Relaxed surfaces of MnWTa6Fe8Sb8 (F-43m)

Miller indices refer to the conventional cell with roughly a = 11.8 Å. A slab's termination, or an adsorbate's site, needn't be the most stable one. Unless it was free, the lattice is the bulk crystal's, which may come from another functional.

A (111) slab (16 Fe, 2 Mn, 16 Sb, 12 Ta and 2 W atoms, net moment 5.5 μB), relaxed in r2SCAN with the first 24 atoms held:
48
Lattice="8.347 0 0 -4.1735 7.2287 0 0 0 26.8415" pbc="T T F"
Sb 0 2.389 10.887
Sb 4.173 2.41 10.872
Sb -2.105 6.034 10.887
Sb 2.105 6.034 10.887
Fe 2.119 1.224 11.711
Fe 6.228 1.224 11.711
Fe 0 4.819 11.679
Fe 4.173 4.782 11.711
Mn 0 0 12.576
Ta 4.173 0.008 12.57
Ta 2.094 3.61 12.57
Ta 6.253 3.61 12.57
Sb 2.069 1.194 14.265
Sb 6.278 1.194 14.265
Sb 0 4.819 14.28
Sb 4.173 4.84 14.265
Fe 4.173 0.043 15.147
Fe 2.124 3.593 15.147
Fe 6.223 3.593 15.147
Fe 0 0 15.172
Ta 0 2.401 15.99
W 4.173 2.41 15.984
Ta -2.094 6.028 15.99
Ta 2.094 6.028 15.99
Sb 0 0 7.432
Sb -2.073 3.622 7.454
Sb 2.073 3.622 7.454
Sb 0 7.213 7.454
Fe 4.173 2.41 8.248
Fe 0 2.452 8.36
Fe -2.05 6.003 8.36
Fe 2.05 6.003 8.36
Ta 2.062 1.19 9.137
Ta 6.285 1.19 9.137
Ta 4.173 4.848 9.137
W 0 4.819 9.151
Sb 0 0 17.702
Sb -2.063 3.628 17.719
Sb 2.063 3.628 17.719
Sb 0 7.201 17.719
Fe 4.173 2.41 18.428
Fe 0 2.35 18.562
Fe -2.139 6.054 18.562
Fe 2.139 6.054 18.562
Ta 2.073 1.197 19.322
Ta 6.274 1.197 19.322
Ta 4.173 4.835 19.322
Mn 0 4.819 19.451

A (110) slab (24 Fe, 3 Mn, 24 Sb, 18 Ta and 3 W atoms, net moment 3.8 μB), relaxed in r2SCAN with the first 24 atoms held:
72
Lattice="8.347 0 0 0 11.8044 0 0 0 25.3709" pbc="T T F"
Mn 0 0 11.623
Ta 4.173 0.01 11.623
Fe 2.119 1.498 11.623
Fe 6.228 1.498 11.623
Sb 0 2.925 11.623
Sb 4.173 2.951 11.623
W 0 5.902 11.623
Ta 4.173 5.892 11.623
Fe 2.05 7.351 11.623
Fe 6.297 7.351 11.623
Sb 0 8.879 11.623
Sb 4.173 8.853 11.623
Sb 2.069 0 13.692
Sb 6.278 0 13.692
Ta 2.094 2.951 13.703
Ta 6.253 2.951 13.703
Fe 4.173 4.404 13.678
Fe 0 4.453 13.673
Sb 2.105 5.902 13.728
Sb 6.242 5.902 13.728
Ta 2.08 8.853 13.717
Ta 6.267 8.853 13.717
Fe 0 10.306 13.743
Fe 4.173 10.355 13.747
Sb 0 8.952 7.242
Sb 4.173 2.946 7.338
Sb 0 3.023 7.296
Sb 4.173 8.99 7.273
Mn 4.173 5.89 7.421
Fe 2.116 1.366 7.513
Fe 6.231 1.366 7.513
Ta 0 5.942 7.522
Fe 2.057 7.345 7.478
Fe 6.29 7.345 7.478
Ta 0 11.8 7.534
W 4.173 11.792 7.629
Ta 2.08 2.95 9.475
Ta 6.267 2.95 9.475
Fe 4.173 4.4 9.519
Sb 2.117 5.895 9.547
Sb 6.23 5.895 9.547
Ta 2.068 8.847 9.476
Ta 6.279 8.847 9.476
Fe 4.173 10.384 9.525
Fe 0 4.493 9.581
Fe 0 10.359 9.55
Sb 2.06 11.787 9.601
Sb 6.287 11.787 9.601
Sb 0 2.907 15.728
W 4.173 0.003 15.819
Fe 2.116 1.472 15.795
Fe 6.231 1.472 15.795
Sb 4.173 2.943 15.766
Ta 0 5.868 15.831
Mn 4.173 5.931 15.848
Fe 2.076 7.414 15.815
Fe 6.271 7.414 15.815
Sb 0 8.82 15.798
Sb 4.173 8.829 15.76
Ta 0 11.77 15.876
Ta 2.06 2.93 17.785
Ta 6.287 2.93 17.785
Fe 0 4.283 17.788
Fe 4.173 4.494 17.81
Ta 2.114 8.831 17.819
Ta 6.233 8.831 17.819
Fe 0 10.277 17.847
Fe 4.173 10.294 17.756
Sb 2.11 0.066 18.052
Sb 6.237 0.066 18.052
Sb 1.998 5.959 18.079
Sb 6.349 5.959 18.079

A (331) slab (32 Fe, 4 Mn, 32 Sb, 24 Ta and 4 W atoms, net moment 2.3 μB), relaxed in r2SCAN with the first 36 atoms held:
96
Lattice="8.347 0 0 4.1735 18.1919 0 0 0 26.4085" pbc="T T F"
Sb 2.069 0.475 11.5
Sb 6.278 0.475 11.5
Sb 4.173 9.55 11.524
Sb 8.347 9.575 11.518
Fe 2.054 8.161 11.851
Fe 6.293 8.161 11.851
Fe 4.173 17.22 11.893
Fe 8.347 17.268 11.887
Mn 4.173 6.702 12.195
Ta 8.347 6.712 12.193
Ta 6.253 15.8 12.202
Ta 10.441 15.8 12.202
Sb 8.347 3.83 12.872
Sb 4.173 3.855 12.866
Sb 6.278 12.93 12.89
Sb 10.416 12.93 12.89
Fe 2.124 2.368 13.217
Fe 6.223 2.368 13.217
Fe 4.173 11.507 13.168
Fe 8.347 11.46 13.184
W 4.173 0.957 13.549
Ta 6.267 10.052 13.542
Ta 10.427 10.052 13.542
Ta 8.347 0.948 13.551
Sb 2.105 7.177 14.209
Sb 6.242 7.177 14.209
Sb 4.173 16.277 14.226
Sb 8.347 16.252 14.232
Fe 4.173 5.73 14.602
Fe 8.347 5.779 14.595
Fe 6.228 14.863 14.559
Fe 10.466 14.863 14.559
Ta 2.094 4.31 14.91
Ta 6.253 4.31 14.91
Ta 4.173 13.414 14.901
Mn 8.347 13.405 14.903
Sb 8.347 8.473 7.436
Sb 4.173 8.448 7.524
Fe 2.05 6.972 7.86
Fe 6.297 6.972 7.86
Ta 4.173 5.548 8.243
W 8.347 5.66 8.356
Sb 4.173 2.779 8.559
Sb 8.347 2.881 8.617
Sb 6.253 11.951 8.791
Sb 10.441 11.951 8.791
Fe 8.347 10.51 9.103
Fe 2.107 1.356 9.155
Fe 6.24 1.356 9.155
Fe 4.173 10.505 9.159
Ta 2.076 9.046 9.487
Ta 6.271 9.046 9.487
Mn 4.173 18.151 9.482
Ta 8.347 18.179 9.541
Sb 8.347 15.367 10.036
Sb 4.173 15.358 10.116
Sb 2.144 6.185 10.259
Sb 6.203 6.185 10.259
Fe 4.173 4.7 10.43
Fe 8.347 4.809 10.488
Fe 6.204 13.852 10.527
Fe 10.49 13.852 10.527
Ta 2.106 3.296 10.777
Ta 6.241 3.296 10.777
W 4.173 12.471 10.822
Ta 8.347 12.497 10.799
Sb 4.173 10.486 15.522
Sb 8.347 10.499 15.53
Sb 2.054 1.412 15.61
Sb 6.293 1.412 15.61
Fe 4.173 0.039 15.834
Fe 6.29 9.095 15.914
Fe 10.404 9.095 15.914
Fe 4.173 18.117 15.901
Ta 6.265 16.738 16.223
Ta 10.429 16.738 16.223
Ta 4.173 7.653 16.304
W 8.347 7.655 16.262
Sb 8.347 4.708 16.91
Sb 4.173 4.772 16.916
Sb 6.19 13.984 17.086
Sb 10.504 13.984 17.086
Fe 4.173 12.318 17.223
Fe 8.347 12.468 17.153
Fe 2.153 3.363 17.266
Fe 6.194 3.363 17.266
Ta 4.173 1.933 17.528
Ta 6.259 10.979 17.497
Ta 10.435 10.979 17.497
Mn 8.347 1.883 17.617
Sb 2.077 8.268 18.436
Sb 6.27 8.268 18.436
Fe 8.347 6.633 18.476
Fe 4.173 6.618 18.597
Ta 2.095 5.262 18.852
Ta 6.252 5.262 18.852

A (100) slab (16 Fe, 2 Mn, 16 Sb, 12 Ta and 2 W atoms, net moment 9.2 μB), relaxed in r2SCAN with the first 20 atoms held:
48
Lattice="8.347 0 0 0 8.347 0 0 0 26.6552" pbc="T T F"
Ta 0 4.173 11.844
W 0 0 11.854
Ta 4.173 0 11.864
Sb 2.105 2.105 11.854
Sb 6.242 2.105 11.854
Mn 4.173 4.173 11.854
Sb 2.105 6.242 11.854
Sb 6.242 6.242 11.854
Fe 0 2.05 13.303
Fe 0 6.297 13.303
Fe 4.173 2.054 13.352
Fe 4.173 6.293 13.352
Sb 0 0 14.83
Sb 4.173 0 14.805
Ta 2.094 2.08 14.805
Ta 6.253 2.08 14.805
Sb 0 4.173 14.805
Sb 4.173 4.173 14.779
Ta 2.094 6.267 14.805
Ta 6.253 6.267 14.805
Fe 0 2.061 7.58
Fe 0 6.286 7.58
Sb 4.173 0 8.832
Sb 0 4.173 8.83
Sb 4.173 4.173 8.777
Sb 0 0 8.91
Ta 2.108 2.109 8.926
Ta 6.239 2.109 8.926
Ta 2.108 6.238 8.926
Ta 6.239 6.238 8.926
Fe 2.037 0 10.433
Fe 6.31 0 10.433
Fe 2.026 4.173 10.353
Fe 6.321 4.173 10.353
Fe 2.12 0 16.272
Fe 6.227 0 16.272
Fe 2.044 4.173 16.268
Fe 6.303 4.173 16.268
Mn 0 0 17.653
Ta 0 4.173 17.664
W 4.173 4.173 17.661
Ta 4.173 0 17.752
Sb 1.992 2.088 17.846
Sb 6.355 2.088 17.846
Sb 1.992 6.259 17.846
Sb 6.355 6.259 17.846
Fe 4.173 2.295 19.116
Fe 4.173 6.052 19.116
